Relaxed structures: P6/mmm ZrB2(10-11) on C2/m NbAs2(001)

8 cells of ZrB2(10-11) on 7 of NbAs2(001), with [2-1-1-3] along [100]; the film is strained by +1.5% and −3.1% in the plane and +0.3% along its normal. The learned potential PET-MAD placed the film on the substrate, for up to three pairs of terminations. DFT then relaxed up to 6 Å on each side of the interface, with the rest of the substrate held and the rest of the film rigid, and the same atoms of each slab alone.

The interface (56 As, 96 B, 28 Nb and 48 Zr atoms), relaxed in r2SCAN+rVV10:
228
Lattice="0 9.3619 0 -11.9157 4.6809 0 0 0 38.4" pbc="T T F"
As -1.701 0.724 6.656
As -10.212 5.404 6.656
As -6.808 5.404 6.656
As -3.403 5.404 6.656
As 0.001 5.404 6.656
As -8.51 10.085 6.656
As -5.106 10.085 6.656
As -3.403 2.425 7.114
As 0.001 2.425 7.114
As -8.51 7.106 7.114
As -5.106 7.106 7.114
As -1.701 7.106 7.114
As -10.212 11.787 7.114
As -6.808 11.787 7.114
Nb -1.703 1.637 9.137
Nb -10.215 6.318 9.137
Nb -6.81 6.318 9.137
Nb -3.406 6.318 9.137
Nb -0.001 6.318 9.137
Nb -8.512 10.999 9.137
Nb -5.108 10.999 9.137
As -8.509 4.31 9.65
As -5.105 4.31 9.65
As -1.7 4.31 9.65
As -10.211 8.991 9.65
As -6.807 8.991 9.65
As -3.402 8.991 9.65
As -11.914 13.672 9.65
As -3.407 2.135 11.209
As -0.003 2.135 11.209
As -8.514 6.816 11.209
As -5.11 6.815 11.209
As -1.705 6.815 11.209
As -10.216 11.496 11.209
As -6.812 11.496 11.209
Nb -10.213 4.796 11.766
Nb -6.809 4.796 11.766
Nb -3.405 4.796 11.766
Nb 0 4.796 11.766
Nb -8.511 9.477 11.766
Nb -5.107 9.477 11.766
Nb -1.702 9.477 11.766
As -8.511 3.963 13.639
As -5.107 3.963 13.639
As -1.702 3.963 13.639
As -10.213 8.644 13.639
As -6.809 8.644 13.639
As -3.405 8.644 13.639
As 0 8.644 13.639
As -1.669 1.512 14.037
As -6.834 6.21 14.047
As -3.399 6.22 14.005
As -11.908 10.875 14.031
As -8.525 10.884 14.023
As -5.082 10.917 14
As -10.174 6.195 14.069
Nb -0.012 0.664 15.925
Nb -1.712 5.325 15.874
Nb -5.071 5.435 15.887
Nb -10.267 10.019 15.943
Nb -3.407 10.072 15.894
Nb -6.757 10.159 15.856
Nb -8.485 5.405 16.018
As -10.208 12.68 16.291
As -0.139 3.262 16.351
As -6.69 3.436 16.399
As -1.68 8.002 16.429
As -8.538 8.073 16.436
As -5.12 8.114 16.382
As -3.454 3.37 16.478
As -3.303 6.008 17.906
As -0.083 5.561 17.957
As -6.681 6.213 17.961
As -1.626 1.057 18.134
As -5.079 10.733 18.051
Nb -8.453 12.218 18.115
Nb -10.561 7.78 18.448
Nb -3.438 8.583 18.413
Nb -6.795 8.8 18.357
As -9.184 9.918 18.538
Nb -11.82 12.794 18.471
Nb -1.875 3.801 18.591
Nb -5.049 4.214 18.577
As -9.856 5.192 18.588
B -0.649 2.813 20.389
B -3.652 3.823 20.401
B -6.647 4.981 20.436
B -9.576 6.315 20.394
B -9.563 11.035 20.388
B -0.735 7.496 20.513
B -6.663 9.696 20.544
Zr -2.866 6.183 20.638
B -3.718 8.577 20.599
Zr -2.86 1.484 20.65
Zr -11.803 5.112 20.744
Zr -5.815 7.322 20.678
Zr -11.783 9.801 20.668
Zr -5.84 2.599 20.771
Zr -8.819 3.898 20.811
Zr -8.758 8.557 20.834
B -1.972 3.846 21.046
B -4.977 4.935 21.041
B -10.906 7.415 21.022
B -7.932 6.167 21.087
B -7.947 10.88 21.142
B -10.959 12.084 21.059
B -2.036 8.504 21.153
B -5.015 9.634 21.204
B -1.611 4.9 22.509
B -4.58 6.041 22.51
B -7.55 7.202 22.541
B -10.545 8.417 22.524
B -10.567 13.103 22.54
B -1.636 9.581 22.551
B -4.594 10.711 22.577
B -7.574 11.903 22.574
Zr -0.781 2.533 22.87
Zr -3.748 3.67 22.884
Zr -6.721 4.838 22.918
Zr -9.71 6.04 22.902
Zr -0.783 7.204 22.903
Zr -3.758 8.345 22.945
Zr -9.72 10.722 22.895
Zr -6.734 9.517 22.96
B -2.914 5.987 23.239
B -11.856 9.518 23.244
B -2.92 1.313 23.262
B -5.895 2.476 23.281
B -8.881 3.663 23.283
B -11.867 4.839 23.264
B -5.892 7.149 23.255
B -8.877 8.34 23.28
B -2.535 2.339 24.713
B -5.513 3.505 24.721
B -8.5 4.685 24.723
B -11.479 5.858 24.714
B -2.537 7.016 24.718
B -5.519 8.182 24.727
B -8.501 9.363 24.726
B -11.476 10.535 24.714
Zr -1.7 4.651 25.063
Zr -4.676 5.817 25.069
Zr -7.659 6.989 25.083
Zr -10.641 8.168 25.068
Zr -1.703 9.335 25.091
Zr -4.681 10.503 25.098
Zr -7.663 11.676 25.098
Zr -10.64 12.847 25.078
B -0.864 2.282 25.444
B -3.843 3.452 25.444
B -6.822 4.622 25.444
B -9.801 5.793 25.444
B -0.864 6.963 25.444
B -3.843 8.133 25.444
B -6.822 9.303 25.444
B -9.801 10.474 25.444
B -0.489 3.297 26.889
B -3.468 4.467 26.889
B -6.447 5.637 26.889
B -9.426 6.807 26.889
B -0.489 7.978 26.889
B -3.468 9.148 26.889
B -6.447 10.318 26.889
B -9.426 11.488 26.889
Zr -2.633 2.092 27.245
Zr -5.612 3.262 27.245
Zr -8.591 4.432 27.245
Zr -11.569 5.603 27.245
Zr -2.633 6.773 27.245
Zr -5.612 7.943 27.245
Zr -8.591 9.113 27.245
Zr -11.569 10.284 27.245
B -1.795 4.404 27.604
B -4.774 5.574 27.604
B -7.753 6.744 27.604
B -10.732 7.914 27.604
B -1.795 9.085 27.604
B -4.774 10.255 27.604
B -7.753 11.425 27.604
B -10.732 12.595 27.604
B -1.418 0.746 29.069
B -4.397 1.916 29.069
B -7.376 3.086 29.069
B -10.355 4.256 29.069
B -1.418 5.426 29.069
B -4.397 6.597 29.069
B -7.376 7.767 29.069
B -10.355 8.937 29.069
Zr -0.58 3.06 29.384
Zr -3.559 4.23 29.384
Zr -6.538 5.4 29.384
Zr -9.517 6.571 29.384
Zr -0.58 7.741 29.384
Zr -3.559 8.911 29.384
Zr -6.538 10.081 29.384
Zr -9.517 11.251 29.384
B -2.722 1.859 29.779
B -5.701 3.029 29.779
B -8.68 4.199 29.779
B -11.659 5.37 29.779
B -2.722 6.54 29.779
B -5.701 7.71 29.779
B -8.68 8.88 29.779
B -11.659 10.05 29.779
B -2.339 2.909 31.315
B -5.318 4.079 31.315
B -8.297 5.25 31.315
B -11.276 6.42 31.315
B -2.339 7.59 31.315
B -5.318 8.76 31.315
B -8.297 9.93 31.315
B -11.276 11.101 31.315
Zr -1.501 5.207 31.564
Zr -4.48 6.378 31.564
Zr -7.459 7.548 31.564
Zr -10.438 8.718 31.564
Zr -1.501 9.888 31.564
Zr -4.48 11.059 31.564
Zr -7.459 12.229 31.564
Zr -10.438 13.399 31.564
B -0.646 2.887 31.814
B -3.626 4.058 31.814
B -6.604 5.228 31.814
B -9.583 6.398 31.814
B -0.646 7.568 31.814
B -3.626 8.739 31.814
B -6.604 9.909 31.814
B -9.583 11.079 31.814

The strained slab of P6/mmm ZrB2(10-11) alone (96 B and 48 Zr atoms), relaxed in r2SCAN+rVV10:
144
Lattice="0 9.3619 0 -11.9157 4.6809 0 0 0 25.6" pbc="T T F"
B -0.902 2.765 7.163
B -3.881 3.935 7.163
B -6.86 5.106 7.163
B -9.839 6.276 7.163
B -0.902 7.446 7.163
B -3.881 8.616 7.163
B -6.86 9.786 7.163
B -9.839 10.957 7.163
Zr -0.039 0.478 7.344
Zr -3.018 1.648 7.344
Zr -5.996 2.818 7.344
Zr -8.975 3.988 7.344
Zr -0.039 5.159 7.344
Zr -3.018 6.329 7.344
Zr -5.997 7.499 7.344
Zr -8.975 8.669 7.344
B -2.185 3.914 7.7
B -5.164 5.085 7.7
B -8.143 6.255 7.7
B -11.122 7.425 7.7
B -2.185 8.595 7.7
B -5.164 9.766 7.7
B -8.143 10.936 7.7
B -11.122 12.106 7.7
B -1.79 4.989 9.156
B -4.769 6.159 9.156
B -7.748 7.329 9.156
B -10.727 8.5 9.156
B -1.79 9.67 9.156
B -4.769 10.84 9.156
B -7.748 12.01 9.156
B -10.727 13.18 9.156
Zr -0.952 2.619 9.579
Zr -3.931 3.789 9.579
Zr -6.91 4.96 9.579
Zr -9.889 6.13 9.579
Zr -0.952 7.3 9.579
Zr -3.931 8.47 9.579
Zr -6.91 9.64 9.579
Zr -9.889 10.811 9.579
B -0.115 0.256 9.877
B -3.094 1.427 9.877
B -6.073 2.597 9.877
B -9.052 3.767 9.877
B -0.115 4.937 9.877
B -3.094 6.107 9.877
B -6.073 7.278 9.877
B -9.052 8.448 9.877
B -2.715 2.45 11.358
B -5.694 3.62 11.358
B -8.673 4.79 11.358
B -11.652 5.96 11.358
B -2.715 7.13 11.358
B -5.694 8.301 11.358
B -8.673 9.471 11.358
B -11.652 10.641 11.358
Zr -1.875 4.768 11.717
Zr -4.854 5.938 11.717
Zr -7.833 7.108 11.717
Zr -10.812 8.278 11.717
Zr -1.875 9.448 11.717
Zr -4.854 10.619 11.717
Zr -7.833 11.789 11.717
Zr -10.812 12.959 11.717
B -1.039 2.394 12.08
B -4.018 3.564 12.08
B -6.997 4.735 12.08
B -9.976 5.905 12.08
B -1.039 7.075 12.08
B -4.018 8.245 12.08
B -6.997 9.416 12.08
B -9.976 10.586 12.08
B -0.664 3.409 13.525
B -3.643 4.579 13.525
B -6.622 5.749 13.525
B -9.601 6.92 13.525
B -0.664 8.09 13.525
B -3.643 9.26 13.525
B -6.622 10.43 13.525
B -9.601 11.601 13.525
Zr -2.808 2.204 13.882
Zr -5.787 3.374 13.882
Zr -8.766 4.545 13.882
Zr -11.745 5.715 13.882
Zr -2.808 6.885 13.882
Zr -5.787 8.055 13.882
Zr -8.766 9.226 13.882
Zr -11.745 10.396 13.882
B -1.97 4.516 14.24
B -4.949 5.686 14.24
B -7.928 6.856 14.24
B -10.907 8.027 14.24
B -1.97 9.197 14.24
B -4.949 10.367 14.24
B -7.928 11.537 14.24
B -10.907 12.707 14.24
B -1.593 0.858 15.706
B -4.572 2.028 15.706
B -7.551 3.198 15.706
B -10.53 4.369 15.706
B -1.593 5.539 15.706
B -4.572 6.709 15.706
B -7.551 7.879 15.706
B -10.53 9.049 15.706
Zr -0.755 3.172 16.02
Zr -3.734 4.342 16.02
Zr -6.713 5.512 16.02
Zr -9.692 6.683 16.02
Zr -0.755 7.853 16.02
Zr -3.734 9.023 16.02
Zr -6.713 10.193 16.02
Zr -9.692 11.364 16.02
B -2.897 1.971 16.415
B -5.876 3.141 16.415
B -8.855 4.311 16.415
B -11.834 5.482 16.415
B -2.897 6.652 16.415
B -5.876 7.822 16.415
B -8.855 8.992 16.415
B -11.834 10.163 16.415
B -2.514 3.021 17.951
B -5.493 4.191 17.951
B -8.472 5.362 17.951
B -11.451 6.532 17.951
B -2.514 7.702 17.951
B -5.493 8.872 17.951
B -8.472 10.043 17.951
B -11.451 11.213 17.951
Zr -1.676 5.319 18.201
Zr -4.655 6.49 18.201
Zr -7.634 7.66 18.201
Zr -10.613 8.83 18.201
Zr -1.676 10 18.201
Zr -4.655 11.171 18.201
Zr -7.634 12.341 18.201
Zr -10.613 13.511 18.201
B -0.822 3 18.45
B -3.801 4.17 18.45
B -6.779 5.34 18.45
B -9.758 6.51 18.45
B -0.822 7.681 18.45
B -3.801 8.851 18.45
B -6.779 10.021 18.45
B -9.758 11.191 18.45

The interface (56 As, 96 B, 28 Nb and 48 Zr atoms), relaxed in r2SCAN+rVV10:
228
Lattice="0 9.3619 0 -11.9157 4.6809 0 0 0 40.32" pbc="T T F"
As -6.808 3.138 7.286
As -3.404 3.138 7.286
As 0.001 3.138 7.286
As -8.511 7.819 7.286
As -5.106 7.819 7.286
As -1.702 7.819 7.286
As -10.213 12.5 7.286
Nb -1.701 1.64 8.677
Nb -10.213 6.32 8.677
Nb -6.808 6.32 8.677
Nb -3.403 6.32 8.677
Nb 0.001 6.32 8.677
Nb -8.51 11.001 8.677
Nb -5.106 11.001 8.677
As -8.508 4.295 9.231
As -5.103 4.295 9.231
As -1.699 4.295 9.231
As -10.21 8.976 9.231
As -6.806 8.976 9.231
As -3.401 8.976 9.231
As -11.912 13.657 9.231
As -3.404 2.13 10.775
As 0 2.13 10.775
As -8.511 6.811 10.775
As -5.107 6.811 10.775
As -1.702 6.811 10.775
As -10.213 11.492 10.775
As -6.809 11.492 10.775
Nb -10.213 4.801 11.368
Nb -6.808 4.801 11.368
Nb -3.403 4.801 11.368
Nb 0.001 4.801 11.368
Nb -8.51 9.482 11.368
Nb -5.106 9.482 11.368
Nb -1.701 9.482 11.368
As -8.511 3.963 13.232
As -5.107 3.963 13.232
As -1.702 3.963 13.232
As -10.213 8.644 13.232
As -6.809 8.644 13.232
As -3.405 8.644 13.232
As 0 8.644 13.232
As -1.702 1.551 13.62
As -10.213 6.232 13.62
As -6.809 6.232 13.62
As -3.405 6.232 13.62
As 0 6.232 13.62
As -8.511 10.912 13.62
As -5.107 10.912 13.62
Nb -0.004 0.693 15.542
Nb -8.544 5.391 15.496
Nb -5.086 5.407 15.46
Nb -1.703 5.397 15.483
Nb -10.205 10.067 15.503
Nb -6.805 10.065 15.491
Nb -3.374 10.067 15.545
As -6.826 3.379 16.046
As -3.387 3.39 16.026
As -11.909 8.055 16.102
As -8.511 8.071 16.108
As -10.228 12.746 16.134
As -5.085 8.09 16.218
As -1.676 8.068 16.195
As -6.803 6.096 17.404
As -3.432 6.032 17.495
As 0 5.983 17.497
As -8.469 10.635 17.536
As -10.231 5.944 17.581
As -5.114 10.66 17.588
As -1.669 1.246 17.682
Nb -5.108 4.013 18.007
Nb -8.411 3.975 18.145
Nb -1.76 4.027 18.092
Nb -10.271 8.642 18.165
Nb -6.88 8.663 18.21
Nb -3.372 8.654 18.294
Nb -11.821 13.204 18.289
As -1.57 7.189 19.82
As -9.815 12.003 19.805
As -3.506 3.318 19.863
As -6.636 4.732 19.857
As -8.837 7.474 19.893
As -0.175 3.736 19.985
As -5.187 8.466 20.259
B -9.432 6.467 21.686
B -0.559 7.674 21.695
B -3.51 8.87 21.744
B -6.466 10.069 21.749
B -9.529 11.189 21.684
B -0.527 2.917 21.771
B -3.525 4.145 21.763
B -6.503 5.289 21.768
Zr -4.342 1.85 21.95
Zr -7.341 3.028 21.945
Zr -1.389 5.377 21.906
Zr -1.377 0.674 21.963
Zr -10.319 4.23 22.009
Zr -4.336 6.524 21.967
Zr -7.266 7.73 21.998
Zr -10.28 8.9 21.953
B -11.119 6.549 22.323
B -8.151 10.083 22.276
B -2.178 3.044 22.42
B -5.179 4.225 22.427
B -8.176 5.41 22.386
B -2.248 7.763 22.386
B -11.179 11.247 22.353
B -5.175 8.96 22.483
B -2.584 2.004 23.804
B -5.575 3.174 23.801
B -8.558 4.365 23.796
B -11.523 5.531 23.79
B -2.606 6.696 23.796
B -5.558 7.857 23.819
B -8.544 9.049 23.764
B -11.544 10.213 23.778
Zr -9.4 11.417 24.144
Zr -0.436 3.22 24.173
Zr -3.424 4.375 24.175
Zr -6.406 5.544 24.177
Zr -9.376 6.738 24.163
Zr -0.464 7.899 24.16
Zr -3.427 9.068 24.203
Zr -6.416 10.24 24.196
B -1.28 0.906 24.502
B -4.263 2.069 24.516
B -7.25 3.242 24.508
B -10.23 4.418 24.512
B -1.292 5.586 24.499
B -4.262 6.749 24.514
B -7.243 7.929 24.513
B -10.222 9.101 24.489
B -1.668 4.559 25.969
B -4.647 5.726 25.974
B -7.627 6.902 25.976
B -10.602 8.072 25.972
B -1.662 9.24 25.977
B -4.644 10.415 25.98
B -7.631 11.584 25.973
B -10.608 12.752 25.97
Zr -2.5 2.247 26.338
Zr -5.486 3.418 26.341
Zr -8.465 4.588 26.333
Zr -11.438 5.757 26.336
Zr -2.501 6.927 26.338
Zr -5.483 8.097 26.343
Zr -8.469 9.272 26.332
Zr -11.442 10.44 26.325
B -0.363 3.448 26.7
B -3.342 4.618 26.7
B -6.321 5.788 26.7
B -9.3 6.959 26.7
B -0.363 8.129 26.7
B -3.342 9.299 26.7
B -6.321 10.469 26.7
B -9.3 11.64 26.7
B -0.738 2.433 28.145
B -3.717 3.603 28.145
B -6.696 4.774 28.145
B -9.675 5.944 28.145
B -0.738 7.114 28.145
B -3.717 8.284 28.145
B -6.696 9.455 28.145
B -9.675 10.625 28.145
Zr -1.573 4.808 28.502
Zr -4.552 5.978 28.502
Zr -7.531 7.149 28.502
Zr -10.51 8.319 28.502
Zr -1.573 9.489 28.502
Zr -4.552 10.659 28.502
Zr -7.531 11.83 28.502
Zr -10.51 13 28.502
B -2.411 2.497 28.86
B -5.39 3.667 28.86
B -8.369 4.837 28.86
B -11.348 6.007 28.86
B -2.411 7.178 28.86
B -5.39 8.348 28.86
B -8.369 9.518 28.86
B -11.348 10.688 28.86
B -2.788 1.474 30.326
B -5.767 2.644 30.326
B -8.746 3.814 30.326
B -11.725 4.984 30.326
B -2.788 6.155 30.326
B -5.767 7.325 30.326
B -8.746 8.495 30.326
B -11.725 9.665 30.326
Zr -0.647 2.67 30.64
Zr -3.626 3.84 30.64
Zr -6.605 5.011 30.64
Zr -9.584 6.181 30.64
Zr -0.647 7.351 30.64
Zr -3.626 8.521 30.64
Zr -6.605 9.692 30.64
Zr -9.584 10.862 30.64
B -1.484 5.041 31.035
B -4.463 6.212 31.035
B -7.442 7.382 31.035
B -10.421 8.552 31.035
B -1.484 9.722 31.035
B -4.463 10.893 31.035
B -7.442 12.063 31.035
B -10.421 13.233 31.035
B -1.867 3.991 32.571
B -4.846 5.161 32.571
B -7.825 6.332 32.571
B -10.804 7.502 32.571
B -1.867 8.672 32.571
B -4.846 9.842 32.571
B -7.825 11.013 32.571
B -10.804 12.183 32.571
Zr -2.705 1.693 32.821
Zr -5.684 2.863 32.821
Zr -8.663 4.033 32.821
Zr -11.642 5.204 32.821
Zr -2.705 6.374 32.821
Zr -5.684 7.544 32.821
Zr -8.663 8.714 32.821
Zr -11.642 9.884 32.821
B -0.581 2.843 33.07
B -3.559 4.013 33.07
B -6.538 5.183 33.07
B -9.517 6.353 33.07
B -0.581 7.523 33.07
B -3.559 8.694 33.07
B -6.538 9.864 33.07
B -9.517 11.034 33.07

The interface (56 As, 96 B, 28 Nb and 48 Zr atoms), relaxed in r2SCAN+rVV10:
228
Lattice="0 9.3619 0 -11.9157 4.6809 0 0 0 38.4" pbc="T T F"
As -1.712 1.172 6.797
As -10.223 5.853 6.797
As -6.819 5.853 6.797
As -3.414 5.853 6.797
As -0.01 5.853 6.797
As -8.521 10.534 6.797
As -5.117 10.534 6.797
Nb -6.809 3.282 7.136
Nb -3.405 3.282 7.136
Nb 0 3.282 7.136
Nb -8.512 7.963 7.136
Nb -5.107 7.963 7.136
Nb -1.703 7.963 7.136
Nb -10.214 12.644 7.136
As -5.107 3.015 9.018
As -1.703 3.015 9.018
As -10.214 7.696 9.018
As -6.81 7.696 9.018
As -3.405 7.696 9.018
As -0.001 7.696 9.018
As -8.512 12.377 9.018
Nb -0.001 0.925 9.179
Nb -8.512 5.606 9.179
Nb -5.108 5.606 9.179
Nb -1.703 5.606 9.179
Nb -10.214 10.287 9.179
Nb -6.81 10.287 9.179
Nb -3.405 10.287 9.179
As -10.215 4.829 11.111
As -6.81 4.829 11.111
As -3.406 4.829 11.111
As -0.001 4.829 11.111
As -8.512 9.51 11.111
As -5.108 9.51 11.111
As -1.703 9.51 11.111
As -3.405 2.384 11.516
As 0 2.383 11.516
As -8.511 7.064 11.516
As -5.107 7.064 11.516
As -1.702 7.064 11.516
As -10.213 11.745 11.516
As -6.809 11.745 11.516
Nb -1.702 1.55 13.388
Nb -10.213 6.231 13.388
Nb -6.809 6.231 13.388
Nb -3.405 6.231 13.388
Nb 0 6.231 13.388
Nb -8.511 10.912 13.388
Nb -5.107 10.912 13.388
As -5.111 4.22 13.928
As -1.705 4.221 13.905
As -8.543 4.234 14.012
As -10.197 8.91 13.979
As -6.788 8.904 14.05
As -3.424 8.91 14.056
As -0.007 8.915 14.055
As -8.499 6.847 15.416
As -1.738 6.799 15.41
As -6.808 11.5 15.402
As -10.225 11.554 15.413
As -3.429 2.084 15.466
As -11.911 6.806 15.452
As -5.096 6.825 15.458
Nb -3.393 4.737 15.965
Nb -6.77 4.821 15.989
Nb -0.008 4.806 15.969
Nb -10.19 4.887 16.135
Nb -1.729 9.445 16.14
Nb -8.557 9.528 16.064
Nb -5.183 9.472 16.239
As -1.647 3.75 17.603
As -5.082 3.92 17.802
As -8.437 4.175 17.895
As -6.999 8.45 17.935
As -10.317 8.97 18.02
As -11.855 13.292 18.038
As -0.35 6.256 18.13
As -3.404 8.603 18.246
As -8.431 11.158 18.186
As -1.664 1.453 18.279
As -6.549 6.07 18.333
As -3.022 5.693 18.355
As -9.881 6.596 18.394
As -5.93 10.956 18.351
B -0.08 8.405 20.226
B -3.097 4.88 20.31
B -6.096 6.035 20.322
B -3.091 9.534 20.275
B -8.987 11.805 20.316
B -9.083 7.162 20.353
Zr -5.265 8.306 20.447
B -6.018 10.728 20.353
B -0.128 3.658 20.456
Zr -2.24 7.126 20.505
Zr -8.21 9.42 20.468
Zr -11.153 10.554 20.535
Zr -2.239 2.487 20.568
Zr -5.216 3.619 20.574
Zr -8.216 4.784 20.554
Zr -11.265 5.974 20.574
B -10.334 12.924 20.896
B -1.393 4.75 21.008
B -4.417 5.942 20.991
B -7.405 7.093 20.992
B -10.372 8.227 21.02
B -1.435 9.422 20.971
B -4.366 10.613 20.972
B -7.356 11.797 20.976
B -1.058 1.116 22.39
B -4.001 2.292 22.394
B -6.99 3.459 22.392
B -9.966 4.605 22.361
B -1.022 5.803 22.388
B -4.024 6.98 22.372
B -7.003 8.136 22.375
B -9.958 9.286 22.396
Zr -0.189 8.1 22.734
Zr -3.182 9.268 22.75
Zr -6.145 10.444 22.748
Zr -0.205 3.423 22.824
Zr -3.179 4.616 22.766
Zr -6.16 5.764 22.766
Zr -9.143 6.91 22.782
Zr -9.127 11.599 22.756
B -2.348 2.224 23.119
B -5.317 3.394 23.109
B -8.301 4.553 23.108
B -11.286 5.73 23.096
B -2.335 6.913 23.085
B -5.324 8.084 23.073
B -8.291 9.244 23.083
B -11.27 10.417 23.105
B -1.957 7.937 24.549
B -1.968 3.25 24.573
B -4.938 4.421 24.565
B -7.92 5.587 24.565
B -10.897 6.752 24.573
B -4.941 9.106 24.552
B -7.914 10.271 24.557
B -10.895 11.443 24.56
Zr -1.125 0.88 24.924
Zr -4.106 2.053 24.929
Zr -7.081 3.222 24.928
Zr -10.061 4.391 24.922
Zr -1.128 5.571 24.93
Zr -4.105 6.737 24.921
Zr -7.079 7.906 24.918
Zr -10.056 9.074 24.933
B -0.287 3.192 25.289
B -3.265 4.362 25.289
B -6.245 5.532 25.289
B -9.223 6.702 25.289
B -0.287 7.873 25.289
B -3.265 9.043 25.289
B -6.245 10.213 25.289
B -9.223 11.383 25.289
B -2.89 5.377 26.734
B -5.869 6.547 26.734
B -8.848 7.717 26.734
B -11.827 8.887 26.734
B -2.89 10.058 26.734
B -5.869 11.228 26.734
B -8.848 12.398 26.734
B -11.827 13.569 26.734
Zr -2.055 3.002 27.09
Zr -5.034 4.172 27.09
Zr -8.013 5.342 27.09
Zr -10.992 6.513 27.09
Zr -2.055 7.683 27.09
Zr -5.034 8.853 27.09
Zr -8.013 10.023 27.09
Zr -10.992 11.193 27.09
B -1.218 0.632 27.449
B -4.197 1.803 27.449
B -7.175 2.973 27.449
B -10.154 4.143 27.449
B -1.218 5.313 27.449
B -4.197 6.484 27.449
B -7.175 7.654 27.449
B -10.154 8.824 27.449
B -0.84 1.655 28.914
B -3.819 2.826 28.914
B -6.798 3.996 28.914
B -9.777 5.166 28.914
B -0.84 6.336 28.914
B -3.819 7.507 28.914
B -6.798 8.677 28.914
B -9.777 9.847 28.914
Zr -0.002 3.97 29.229
Zr -2.981 5.14 29.229
Zr -5.96 6.31 29.229
Zr -8.939 7.48 29.229
Zr -0.002 8.65 29.229
Zr -2.981 9.821 29.229
Zr -5.96 10.991 29.229
Zr -8.939 12.161 29.229
B -2.145 2.769 29.624
B -5.124 3.939 29.624
B -8.103 5.109 29.624
B -11.082 6.279 29.624
B -2.145 7.449 29.624
B -5.124 8.62 29.624
B -8.103 9.79 29.624
B -11.082 10.96 29.624
B -1.762 3.819 31.16
B -4.741 4.989 31.16
B -7.72 6.159 31.16
B -10.698 7.33 31.16
B -1.762 8.5 31.16
B -4.741 9.67 31.16
B -7.72 10.84 31.16
B -10.698 12.011 31.16
Zr -0.923 1.436 31.409
Zr -3.902 2.607 31.409
Zr -6.881 3.777 31.409
Zr -9.86 4.947 31.409
Zr -0.923 6.117 31.409
Zr -3.902 7.287 31.409
Zr -6.881 8.458 31.409
Zr -9.86 9.628 31.409
B -0.069 3.797 31.659
B -3.048 4.968 31.659
B -6.027 6.138 31.659
B -9.006 7.308 31.659
B -0.069 8.478 31.659
B -3.048 9.648 31.659
B -6.027 10.819 31.659
B -9.006 11.989 31.659
